Relaxed surfaces of Ba8HfTi7O24 (I4mm)

Miller indices refer to the conventional cell with roughly a = 8.1 Å, c = 16.8 Å. A slab's termination, or an adsorbate's site, needn't be the most stable one. Unless it was free, the lattice is the bulk crystal's, which may come from another functional.

A (100) slab (24 Ba, 3 Hf, 72 O and 21 Ti atoms), relaxed in r2SCAN with the first 56 atoms held:
120
Lattice="8.0044 0 0 0 16.408 0 0 0 27.9371" pbc="T T F"
O 4.002 1.953 11.902
Ba 1.966 16.389 11.932
Ba 6.038 16.389 11.932
O 0 1.985 11.958
Ba 1.988 4.124 11.954
Ba 6.017 4.124 11.954
O 0 6.076 11.958
O 4.002 6.081 11.957
Ba 2.036 8.185 12.003
Ba 5.968 8.185 12.003
O 0 10.157 12.033
O 4.002 10.189 11.977
Ba 2.014 12.328 11.981
Ba 5.99 12.328 11.981
O 0 14.285 11.978
O 4.002 14.28 11.977
O 1.936 1.953 13.969
O 6.069 1.953 13.969
Ti 0 2.145 13.969
Hf 4.002 2.051 13.969
O 0 3.971 13.969
O 4.002 4.076 13.969
O 1.991 6.081 13.969
O 6.013 6.081 13.969
Ti 0 6.231 13.969
Ti 4.002 6.166 13.969
O 0 8.043 13.969
O 4.002 8.043 13.969
O 2.011 10.189 13.969
O 5.994 10.189 13.969
Ti 0 10.349 13.969
Ti 4.002 10.336 13.969
O 0 12.175 13.969
O 4.002 12.18 13.969
O 2.011 14.28 13.969
O 5.994 14.28 13.969
Ti 0 14.435 13.969
Ti 4.002 14.416 13.969
O 0 16.247 13.969
O 4.002 16.27 13.969
Ba 2.036 8.185 15.935
Ba 5.968 8.185 15.935
O 0 10.157 15.904
O 0 1.985 15.979
O 4.002 1.953 16.035
Ba 1.988 4.124 15.983
Ba 6.017 4.124 15.983
O 0 6.076 15.979
O 4.002 6.081 15.98
O 4.002 10.189 15.96
Ba 2.014 12.328 15.956
Ba 5.99 12.328 15.956
O 0 14.285 15.96
O 4.002 14.28 15.96
Ba 1.966 16.389 16.005
Ba 6.038 16.389 16.005
O 0 10.6 7.876
O 0 14.276 8.025
O 4.002 14.256 8.004
O 0 1.757 8.074
Ba 1.919 12.32 8.056
Ba 6.085 12.32 8.056
Ba 1.863 16.345 8.108
Ba 6.141 16.345 8.108
Hf 0 10.067 9.73
O 2.103 1.942 9.844
O 5.902 1.942 9.844
Ti 0 2.262 9.768
O 2.118 10.137 9.843
O 5.887 10.137 9.843
O 4.002 12.018 9.779
Ti 4.002 14.455 9.829
O 4.002 16.319 9.778
O 0 4.09 9.935
O 2.033 14.267 9.948
O 5.972 14.267 9.948
O 4.002 4.017 10.029
O 2.017 6.066 10.011
O 5.987 6.066 10.011
O 0 7.981 9.951
O 4.002 8.044 10.043
O 0 12.271 10.016
Ti 0 14.293 9.964
O 0 16.194 9.975
Ti 4.002 2.235 10.092
Ti 0 6.145 10.111
Ti 4.002 6.23 10.12
Ti 4.002 10.193 10.142
Ti 4.002 2.235 17.845
Ti 0 6.145 17.826
Ti 4.002 6.23 17.818
Ti 4.002 10.193 17.796
O 4.002 4.017 17.908
O 2.017 6.066 17.926
O 5.987 6.066 17.926
O 4.002 8.044 17.894
O 0 12.271 17.921
O 0 4.09 18.002
O 0 7.981 17.986
Ti 0 14.293 17.973
O 2.033 14.267 17.989
O 5.972 14.267 17.989
O 0 16.194 17.962
O 2.103 1.942 18.094
O 5.902 1.942 18.094
O 2.118 10.137 18.094
O 5.887 10.137 18.094
Ti 4.002 14.455 18.108
Ti 0 2.262 18.17
Hf 0 10.067 18.207
O 4.002 12.018 18.158
O 4.002 16.319 18.159
Ba 1.863 16.345 19.829
Ba 6.141 16.345 19.829
O 0 1.757 19.863
Ba 1.919 12.32 19.882
Ba 6.085 12.32 19.882
O 0 14.276 19.912
O 4.002 14.256 19.933
O 0 10.6 20.062
